Relaxed crystal structures

Bi3InO7 (C2221), relaxed in r2SCAN:
{"group": "C222_1", "cell": {"a": 7.806, "b": 10.663, "c": 7.648}, "sites": [["Bi", "4a", 0.0421, 0, 0], ["Bi", "8c", 0.231, 0.2653, 0.765], ["In", "4a", 0.5083, 0, 0], ["O", "4b", 0, 0.1488, 0.25], ["O", "4b", 0, 0.5913, 0.25], ["O", "4b", 0, 0.8502, 0.25], ["O", "8c", 0.1988, 0.357, 0.04], ["O", "8c", 0.2182, 0.3849, 0.4471]]}

Bi12CuIn3O28 (C2), relaxed in r2SCAN:
{"group": "C2", "cell": {"a": 18.538, "b": 7.792, "c": 10.654, "beta": 124.44}, "sites": [["Bi", "2a", 0, 0, 0], ["Bi", "2b", 0, 0.5011, 0.5], ["Bi", "4c", 0.1096, 0.8234, 0.3725], ["Bi", "4c", 0.1131, 0.3164, 0.8876], ["Bi", "4c", 0.128, 0.2904, 0.3794], ["Bi", "4c", 0.1332, 0.7698, 0.9081], ["Bi", "4c", 0.2421, 0.6023, 0.7486], ["Cu", "2a", 0, 0.5564, 0], ["In", "2b", 0, 0.0363, 0.5], ["In", "4c", 0.2466, 0.5623, 0.2517], ["O", "4c", 0.0213, 0.3824, 0.1546], ["O", "4c", 0.0214, 0.8491, 0.6728], ["O", "4c", 0.0222, 0.758, 0.1379], ["O", "4c", 0.0292, 0.2611, 0.644], ["O", "4c", 0.1146, 0.049, 0.2678], ["O", "4c", 0.1177, 0.5725, 0.0369], ["O", "4c", 0.1214, 0.0048, 0.9836], ["O", "4c", 0.1228, 0.5489, 0.7818], ["O", "4c", 0.1232, 0.6059, 0.5042], ["O", "4c", 0.1275, 0.0153, 0.5361], ["O", "4c", 0.2142, 0.3297, 0.3117], ["O", "4c", 0.2177, 0.8345, 0.8398], ["O", "4c", 0.2194, 0.7364, 0.3824], ["O", "4c", 0.2375, 0.2454, 0.8764]]}

Bi12CoIn3O28 (C2), relaxed in r2SCAN:
{"group": "C2", "cell": {"a": 18.429, "b": 7.78, "c": 10.615, "beta": 124.08}, "sites": [["Bi", "2a", 0, 0, 0], ["Bi", "2b", 0, 0.4978, 0.5], ["Bi", "4c", 0.1093, 0.8183, 0.3727], ["Bi", "4c", 0.1124, 0.3133, 0.8891], ["Bi", "4c", 0.1259, 0.2895, 0.3756], ["Bi", "4c", 0.1322, 0.7653, 0.91], ["Bi", "4c", 0.2419, 0.5964, 0.7507], ["Co", "2a", 0, 0.5639, 0], ["In", "2b", 0, 0.0327, 0.5], ["In", "4c", 0.2465, 0.5572, 0.2524], ["O", "4c", 0.02, 0.7483, 0.1331], ["O", "4c", 0.0215, 0.3907, 0.1508], ["O", "4c", 0.0208, 0.8437, 0.6718], ["O", "4c", 0.0281, 0.257, 0.6451], ["O", "4c", 0.1095, 0.0451, 0.2631], ["O", "4c", 0.1143, 0.568, 0.0413], ["O", "4c", 0.1214, 0.0052, 0.9827], ["O", "4c", 0.123, 0.544, 0.7826], ["O", "4c", 0.1238, 0.6001, 0.5052], ["O", "4c", 0.128, 0.0106, 0.5366], ["O", "4c", 0.2141, 0.3235, 0.3108], ["O", "4c", 0.2177, 0.8303, 0.8414], ["O", "4c", 0.2195, 0.7368, 0.381], ["O", "4c", 0.2382, 0.2392, 0.8766]]}

Bi12In3AlO28 (C2), no spin, relaxed in r2SCAN:
{"group": "C2", "cell": {"a": 18.487, "b": 7.781, "c": 10.605, "beta": 124.22}, "sites": [["Bi", "2a", 0, -0.005, 0], ["Bi", "2b", 0, 0.5, 0.5], ["Bi", "4c", 0.1094, 0.8217, 0.3702], ["Bi", "4c", 0.114, 0.3127, 0.8885], ["Bi", "4c", 0.1248, 0.2931, 0.3753], ["Bi", "4c", 0.1351, 0.7656, 0.9098], ["Bi", "4c", 0.2432, 0.599, 0.7458], ["Al", "2a", 0, 0.5538, 0], ["In", "2b", 0, 0.0322, 0.5], ["In", "4c", 0.2464, 0.5604, 0.2524], ["O", "4c", 0.025, 0.7531, 0.1361], ["O", "4c", 0.0236, 0.3928, 0.1522], ["O", "4c", 0.022, 0.8444, 0.6754], ["O", "4c", 0.0292, 0.2584, 0.6449], ["O", "4c", 0.1131, 0.0496, 0.2661], ["O", "4c", 0.116, 0.5744, 0.0388], ["O", "4c", 0.1223, -0.0001, 0.9849], ["O", "4c", 0.1239, 0.5447, 0.7829], ["O", "4c", 0.123, 0.6039, 0.5026], ["O", "4c", 0.1269, 0.0103, 0.5362], ["O", "4c", 0.2146, 0.3282, 0.3138], ["O", "4c", 0.2195, 0.8307, 0.8412], ["O", "4c", 0.2197, 0.7394, 0.3803], ["O", "4c", 0.2352, 0.2396, 0.8762]]}

Bi12In3CrO28 (P1), relaxed in r2SCAN:
{"group": "P1", "cell": {"a": 10.028, "b": 7.864, "c": 10.241, "alpha": 112.29, "beta": 82.2, "gamma": 67.41}, "sites": [["Bi", "1a", 0, 0.9579, 0], ["Bi", "1a", 0.2498, 0.0752, 0.2519], ["Bi", "1a", 0.369, 0.0174, 0.868], ["Bi", "1a", 0.1241, 0.9719, 0.5845], ["Bi", "1a", 0.1489, 0.5298, 0.6229], ["Bi", "1a", 0.3517, 0.5116, 0.8998], ["Bi", "1a", 0.499, 0.9684, 0.4826], ["Bi", "1a", 0.7307, 0.0815, 0.7625], ["Bi", "1a", 0.8382, 0.0573, 0.3688], ["Bi", "1a", 0.6283, 0.9888, 0.0998], ["Bi", "1a", 0.6217, 0.5288, 0.118], ["Bi", "1a", 0.861, 0.5191, 0.4124], ["Cr", "1a", 0.9983, 0.4866, 0.9881], ["In", "1a", 0.2284, 0.5279, 0.2446], ["In", "1a", 0.4946, 0.5108, 0.4974], ["In", "1a", 0.7578, 0.5087, 0.7478], ["O", "1a", 0.714, 0.1663, 0.0033], ["O", "1a", 0.7448, 0.9317, 0.4752], ["O", "1a", 0.2715, 0.587, 0.4579], ["O", "1a", 0.1717, 0.4773, 0.0413], ["O", "1a", 0.0406, 0.8572, 0.7226], ["O", "1a", 0.4737, 0.1679, 0.7844], ["O", "1a", 0.6193, 0.1866, 0.3356], ["O", "1a", 0.0583, 0.8672, 0.3774], ["O", "1a", 0.9173, 0.4732, 0.1309], ["O", "1a", 0.3951, 0.5717, 0.1307], ["O", "1a", 0.3818, 0.1862, 0.1482], ["O", "1a", 0.9078, 0.8454, 0.1377], ["O", "1a", 0.0992, 0.4144, 0.3321], ["O", "1a", 0.5861, 0.6131, 0.3536], ["O", "1a", 0.2398, 0.2068, 0.5005], ["O", "1a", 0.2422, 0.8575, 0.9914], ["O", "1a", 0.8365, 0.5862, 0.9411], ["O", "1a", 0.7197, 0.3967, 0.535], ["O", "1a", 0.498, 0.8892, 0.2436], ["O", "1a", 0.9457, 0.1841, 0.27], ["O", "1a", 0.0889, 0.2473, 0.8519], ["O", "1a", 0.5918, 0.8246, 0.8571], ["O", "1a", 0.3668, 0.4666, 0.6595], ["O", "1a", 0.9277, 0.5506, 0.6202], ["O", "1a", 0.8863, 0.1852, 0.6751], ["O", "1a", 0.4078, 0.8401, 0.6352], ["O", "1a", 0.6015, 0.4235, 0.8491], ["O", "1a", 0.0892, 0.6096, 0.8565]]}

Bi12NiIn3O28 (P1), relaxed in r2SCAN:
{"group": "P1", "cell": {"a": 9.987, "b": 7.89, "c": 10.188, "alpha": 113.06, "beta": 80.93, "gamma": 67.37}, "sites": [["Bi", "1a", 0, 0.9579, 0], ["Bi", "1a", 0.2444, 0.0662, 0.2478], ["Bi", "1a", 0.3149, 0.0812, 0.8692], ["Bi", "1a", 0.1226, 1.0065, 0.5928], ["Bi", "1a", 0.1566, 0.5372, 0.6153], ["Bi", "1a", 0.3677, 0.5054, 0.8864], ["Bi", "1a", 0.5093, 0.9527, 0.4854], ["Bi", "1a", 0.7611, -0.0456, 0.7428], ["Bi", "1a", 0.8583, 0.0366, 0.3859], ["Bi", "1a", 0.6314, 0.9663, 0.0942], ["Bi", "1a", 0.6536, 0.4913, 0.0678], ["Bi", "1a", 0.8536, 0.4842, 0.3442], ["Ni", "1a", 0.9983, 0.5308, 0.9826], ["In", "1a", 0.2384, 0.5116, 0.2326], ["In", "1a", 0.5027, 0.502, 0.4767], ["In", "1a", 0.7558, 0.5238, 0.7329], ["O", "1a", 0.7427, 0.0862, -0.0043], ["O", "1a", 0.7514, 0.8135, 0.485], ["O", "1a", 0.2838, 0.5656, 0.4443], ["O", "1a", 0.1898, 0.4562, 0.0186], ["O", "1a", 0.0333, 0.8753, 0.7172], ["O", "1a", 0.4587, 0.1735, 0.7587], ["O", "1a", 0.6107, 0.1679, 0.3131], ["O", "1a", 0.094, 0.8398, 0.3506], ["O", "1a", 0.8963, 0.4482, 0.1297], ["O", "1a", 0.4171, 0.5143, 0.0909], ["O", "1a", 0.3863, 0.168, 0.143], ["O", "1a", 0.9075, 0.8225, 0.1228], ["O", "1a", 0.0856, 0.4135, 0.3236], ["O", "1a", 0.6066, 0.5934, 0.3283], ["O", "1a", 0.2322, 0.2163, 0.4972], ["O", "1a", 0.2507, 0.8318, 0.9923], ["O", "1a", 0.8019, 0.6165, 0.9508], ["O", "1a", 0.719, 0.4578, 0.5162], ["O", "1a", 0.5207, 0.8388, 0.1905], ["O", "1a", 0.9617, 0.1521, 0.2588], ["O", "1a", 0.1009, 0.2398, 0.8267], ["O", "1a", 0.6127, 0.8637, 0.8535], ["O", "1a", 0.3779, 0.4811, 0.6593], ["O", "1a", 0.9169, 0.6139, 0.6438], ["O", "1a", 0.8933, 0.1967, 0.6217], ["O", "1a", 0.4078, 0.8484, 0.6204], ["O", "1a", 0.5891, 0.4724, 0.845], ["O", "1a", 0.1007, 0.6079, 0.8448]]}

Bi12In3TiO28 (P1), relaxed in r2SCAN:
{"group": "P1", "cell": {"a": 10.077, "b": 7.821, "c": 10.145, "alpha": 112.2, "beta": 81.53, "gamma": 67.16}, "sites": [["Bi", "1a", 0, 0.9579, 0], ["Bi", "1a", 0.2571, 0.0629, 0.2574], ["Bi", "1a", 0.3614, 0.0207, 0.8819], ["Bi", "1a", 0.1263, 0.9903, 0.6121], ["Bi", "1a", 0.1499, 0.5224, 0.6279], ["Bi", "1a", 0.3625, 0.4956, 0.906], ["Bi", "1a", 0.5035, 0.958, 0.4908], ["Bi", "1a", 0.7424, 0.0584, 0.7487], ["Bi", "1a", 0.8467, 0.0471, 0.3741], ["Bi", "1a", 0.6394, 0.9623, 0.0964], ["Bi", "1a", 0.6393, 0.5072, 0.1168], ["Bi", "1a", 0.8708, 0.5057, 0.3898], ["Ti", "1a", 0.9967, 0.4969, 0.997], ["In", "1a", 0.2371, 0.523, 0.2519], ["In", "1a", 0.4995, 0.497, 0.505], ["In", "1a", 0.7599, 0.508, 0.7491], ["O", "1a", 0.7434, 0.1175, 0.0076], ["O", "1a", 0.7481, 0.9333, 0.4956], ["O", "1a", 0.2823, 0.5657, 0.4649], ["O", "1a", 0.1955, 0.4611, 0.0377], ["O", "1a", 0.039, 0.8558, 0.7294], ["O", "1a", 0.4696, 0.1637, 0.7878], ["O", "1a", 0.6253, 0.1632, 0.3406], ["O", "1a", 0.0624, 0.8574, 0.3771], ["O", "1a", 0.9098, 0.4733, 0.1555], ["O", "1a", 0.4067, 0.5529, 0.1259], ["O", "1a", 0.3927, 0.1719, 0.1539], ["O", "1a", 0.9062, 0.8389, 0.1389], ["O", "1a", 0.1103, 0.3999, 0.3319], ["O", "1a", 0.5877, 0.6033, 0.3583], ["O", "1a", 0.2546, 0.1896, 0.4996], ["O", "1a", 0.2653, 0.8154, 0.9833], ["O", "1a", 0.8034, 0.6004, 0.9591], ["O", "1a", 0.7198, 0.3857, 0.5382], ["O", "1a", 0.5189, 0.8596, 0.2321], ["O", "1a", 0.957, 0.1675, 0.2693], ["O", "1a", 0.0927, 0.2269, 0.843], ["O", "1a", 0.5938, 0.8317, 0.8654], ["O", "1a", 0.3679, 0.4579, 0.6766], ["O", "1a", 0.9368, 0.541, 0.6237], ["O", "1a", 0.8857, 0.1789, 0.6748], ["O", "1a", 0.4115, 0.8336, 0.6435], ["O", "1a", 0.5998, 0.4101, 0.8455], ["O", "1a", 0.0831, 0.6101, 0.8618]]}

Bi12In3WO28 (P1), relaxed in r2SCAN:
{"group": "P1", "cell": {"a": 10.126, "b": 7.835, "c": 10.271, "alpha": 112.72, "beta": 82.1, "gamma": 67.5}, "sites": [["Bi", "1a", 0, 0.9579, 0], ["Bi", "1a", 0.2508, 0.049, 0.2387], ["Bi", "1a", 0.3698, 0.0165, 0.8668], ["Bi", "1a", 0.1266, 0.9643, 0.5843], ["Bi", "1a", 0.1524, 0.516, 0.6204], ["Bi", "1a", 0.3646, 0.5019, 0.8928], ["Bi", "1a", 0.4937, 0.9682, 0.4979], ["Bi", "1a", 0.7378, 0.0623, 0.7466], ["Bi", "1a", 0.8405, 0.0461, 0.3727], ["Bi", "1a", 0.6264, 0.9686, 0.0927], ["Bi", "1a", 0.6212, 0.5098, 0.1202], ["Bi", "1a", 0.8665, 0.5047, 0.4045], ["W", "1a", 0.997, 0.4958, 0.9953], ["In", "1a", 0.2338, 0.5112, 0.2444], ["In", "1a", 0.4965, 0.4952, 0.4915], ["In", "1a", 0.7605, 0.4985, 0.7439], ["O", "1a", 0.7132, 0.1412, 0.0116], ["O", "1a", 0.7434, 0.9346, 0.4914], ["O", "1a", 0.2739, 0.5697, 0.4544], ["O", "1a", 0.1788, 0.4517, 0.0415], ["O", "1a", 0.0474, 0.8471, 0.7241], ["O", "1a", 0.4854, 0.1422, 0.7604], ["O", "1a", 0.628, 0.1611, 0.3298], ["O", "1a", 0.0582, 0.8479, 0.3716], ["O", "1a", 0.9055, 0.474, 0.1456], ["O", "1a", 0.3967, 0.562, 0.1373], ["O", "1a", 0.3849, 0.1665, 0.1432], ["O", "1a", 0.9139, 0.8255, 0.1344], ["O", "1a", 0.1042, 0.3905, 0.3239], ["O", "1a", 0.5862, 0.6033, 0.3542], ["O", "1a", 0.2411, 0.191, 0.5122], ["O", "1a", 0.2315, 0.8899, 1.006], ["O", "1a", 0.8164, 0.5967, 0.9459], ["O", "1a", 0.717, 0.3895, 0.5335], ["O", "1a", 0.5124, 0.8594, 0.217], ["O", "1a", 0.9479, 0.1673, 0.2698], ["O", "1a", 0.0833, 0.2339, 0.8417], ["O", "1a", 0.5896, 0.818, 0.8606], ["O", "1a", 0.3693, 0.4552, 0.6526], ["O", "1a", 0.9319, 0.5402, 0.6176], ["O", "1a", 0.8893, 0.1672, 0.6575], ["O", "1a", 0.4078, 0.8319, 0.631], ["O", "1a", 0.612, 0.4039, 0.8439], ["O", "1a", 0.086, 0.6046, 0.8588]]}

Bi12MnIn3O28 (P1), relaxed in r2SCAN:
{"group": "P1", "cell": {"a": 10.022, "b": 7.786, "c": 10.141, "alpha": 112.18, "beta": 81.48, "gamma": 67.19}, "sites": [["Bi", "1a", 0, 0.9579, 0], ["Bi", "1a", 0.2598, 0.0554, 0.2548], ["Bi", "1a", 0.3535, 0.0273, 0.8847], ["Bi", "1a", 0.125, 0.9993, 0.622], ["Bi", "1a", 0.1509, 0.5187, 0.6269], ["Bi", "1a", 0.3597, 0.4955, 0.908], ["Bi", "1a", 0.5036, 0.9556, 0.49], ["Bi", "1a", 0.7391, 0.0584, 0.751], ["Bi", "1a", 0.8471, 0.0436, 0.3745], ["Bi", "1a", 0.6404, 0.9592, 0.0942], ["Bi", "1a", 0.649, 0.5029, 0.1136], ["Bi", "1a", 0.8723, 0.5026, 0.3818], ["Mn", "1a", 0.9965, 0.5125, 0.9979], ["In", "1a", 0.2375, 0.523, 0.2529], ["In", "1a", 0.5001, 0.4949, 0.5047], ["In", "1a", 0.7603, 0.5075, 0.7478], ["O", "1a", 0.7403, 0.1234, 0.0112], ["O", "1a", 0.7488, 0.93, 0.4975], ["O", "1a", 0.2824, 0.5628, 0.4644], ["O", "1a", 0.1895, 0.4579, 0.0397], ["O", "1a", 0.0428, 0.8534, 0.7345], ["O", "1a", 0.4681, 0.1626, 0.7886], ["O", "1a", 0.6273, 0.159, 0.3403], ["O", "1a", 0.0635, 0.8601, 0.3782], ["O", "1a", 0.9033, 0.4737, 0.148], ["O", "1a", 0.4049, 0.5522, 0.1235], ["O", "1a", 0.3946, 0.1699, 0.1538], ["O", "1a", 0.9091, 0.8243, 0.136], ["O", "1a", 0.1117, 0.3934, 0.3267], ["O", "1a", 0.5894, 0.5997, 0.3566], ["O", "1a", 0.2534, 0.185, 0.4983], ["O", "1a", 0.2628, 0.8161, 0.9821], ["O", "1a", 0.8131, 0.5902, 0.9555], ["O", "1a", 0.722, 0.383, 0.5369], ["O", "1a", 0.5199, 0.8577, 0.2321], ["O", "1a", 0.9542, 0.1626, 0.2638], ["O", "1a", 0.0976, 0.2304, 0.8502], ["O", "1a", 0.5943, 0.8305, 0.868], ["O", "1a", 0.3672, 0.4554, 0.6762], ["O", "1a", 0.9362, 0.5436, 0.622], ["O", "1a", 0.8846, 0.1794, 0.6791], ["O", "1a", 0.4108, 0.8328, 0.6443], ["O", "1a", 0.5983, 0.4099, 0.8441], ["O", "1a", 0.0843, 0.6003, 0.8631]]}

Bi12MnIn3O28 (P1), relaxed in r2SCANh:
{"group": "P1", "cell": {"a": 10.003, "b": 7.761, "c": 10.109, "alpha": 112.15, "beta": 81.39, "gamma": 67.24}, "sites": [["Bi", "1a", 0, 0.9579, 0], ["Bi", "1a", 0.2603, 0.0586, 0.2565], ["Bi", "1a", 0.3551, 0.0255, 0.8852], ["Bi", "1a", 0.1234, 1.0035, 0.625], ["Bi", "1a", 0.1514, 0.5202, 0.6283], ["Bi", "1a", 0.3607, 0.4953, 0.909], ["Bi", "1a", 0.5034, 0.9542, 0.4907], ["Bi", "1a", 0.7385, 0.0602, 0.7503], ["Bi", "1a", 0.846, 0.0455, 0.3745], ["Bi", "1a", 0.6404, 0.9597, 0.0948], ["Bi", "1a", 0.6478, 0.5041, 0.115], ["Bi", "1a", 0.8737, 0.5023, 0.38], ["Mn", "1a", 0.9961, 0.5155, 0.9987], ["In", "1a", 0.2364, 0.5258, 0.254], ["In", "1a", 0.4997, 0.4947, 0.5058], ["In", "1a", 0.7611, 0.5086, 0.748], ["O", "1a", 0.7428, 0.1166, 0.0094], ["O", "1a", 0.7451, 0.9371, 0.4992], ["O", "1a", 0.2823, 0.561, 0.4648], ["O", "1a", 0.1892, 0.4621, 0.0398], ["O", "1a", 0.0448, 0.8536, 0.7346], ["O", "1a", 0.4673, 0.1643, 0.7913], ["O", "1a", 0.6286, 0.1602, 0.3387], ["O", "1a", 0.0592, 0.8611, 0.3799], ["O", "1a", 0.9025, 0.4772, 0.1495], ["O", "1a", 0.4053, 0.5511, 0.1237], ["O", "1a", 0.3955, 0.1707, 0.1557], ["O", "1a", 0.9089, 0.827, 0.1372], ["O", "1a", 0.1119, 0.3926, 0.3236], ["O", "1a", 0.5878, 0.6009, 0.3576], ["O", "1a", 0.2551, 0.1883, 0.4976], ["O", "1a", 0.2629, 0.813, 0.9827], ["O", "1a", 0.8116, 0.5944, 0.9569], ["O", "1a", 0.7213, 0.3816, 0.5383], ["O", "1a", 0.5214, 0.8569, 0.2325], ["O", "1a", 0.9532, 0.1648, 0.2657], ["O", "1a", 0.0965, 0.2337, 0.8502], ["O", "1a", 0.5932, 0.8306, 0.8693], ["O", "1a", 0.3655, 0.4572, 0.6787], ["O", "1a", 0.9395, 0.5411, 0.6215], ["O", "1a", 0.8844, 0.1817, 0.6823], ["O", "1a", 0.4119, 0.8321, 0.646], ["O", "1a", 0.5979, 0.4095, 0.8438], ["O", "1a", 0.0812, 0.6043, 0.8635]]}
